Relaxed point defects in BiLiS2 (I41/amd)

Each is one defect in a periodic cell, named by the atoms that it adds and removes. Nearby atoms may have rearranged, and its site needn't be the most stable one. Unless it was free, the lattice is the bulk crystal's, which may come from another functional.

One Bi vacancy (Bi15Li16S32), relaxed in r2SCAN+rVV10:
63
Lattice="-11.0702 0 0 0 -11.0702 0 16.6053 16.6053 11.1158" pbc="T T T"
Li -2.629 -8.44 -0.001
Li -8.376 -7.949 0.041
Bi -5.543 -5.526 -0.001
Bi -0.023 -5.494 0.04
S -8.315 -5.441 0.034
S -2.79 -5.342 0.047
Li -8.144 -2.926 -0.001
S -9.04 -0.558 0.052
S -3.017 -0.022 0.06
S -2.813 -2.741 2.745
Bi 0.036 -2.489 2.693
Li -2.642 0.045 2.721
S 2.72 2.72 2.728
S -2.812 2.764 2.669
Bi 0.009 2.83 2.713
S -0.025 -5.567 2.825
S -5.594 -5.53 2.807
Li -2.748 -5.494 2.78
Li 2.701 -5.479 2.832
S 2.723 -2.792 2.842
Bi -5.519 -2.68 2.811
S -5.697 0.009 2.782
Li 2.608 0.034 2.848
Bi -5.523 2.816 2.756
S -0.055 0.029 3.023
Li 0 0.015 5.514
S 8.213 0.032 5.544
Bi -2.723 2.765 5.536
S 5.496 2.78 5.535
S 2.707 5.568 5.549
S -0.028 -2.751 5.551
S 5.504 -2.677 5.57
S 2.756 0.04 5.579
Li 5.505 0.031 5.557
S -0.032 2.829 5.566
Bi 2.781 2.755 5.557
Li 5.521 5.536 5.6
Li -0.024 5.56 5.557
S 8.287 5.564 5.563
Bi -2.734 8.269 5.557
Bi 2.771 8.259 5.578
S 5.507 5.591 8.091
S 8.328 2.813 8.272
Li 11.015 2.835 8.282
Li 5.502 2.928 8.266
S 11.103 5.561 8.29
Li 11.03 8.283 8.334
Bi 8.216 11.054 8.303
S 11.066 11.13 8.307
S 5.527 11.233 8.332
S 2.815 2.816 8.386
Bi 2.706 5.527 8.401
Bi 8.025 5.5 8.421
Li 5.491 8.177 8.393
S 2.772 8.348 8.445
S 8.277 8.349 8.369
Bi 2.72 11.059 8.358
Bi 11.03 5.559 11.074
S 10.878 8.326 11.067
S 5.558 8.553 11.054
S 10.977 13.851 11.08
Li 13.485 13.912 11.074
S 6.094 14.576 11.063
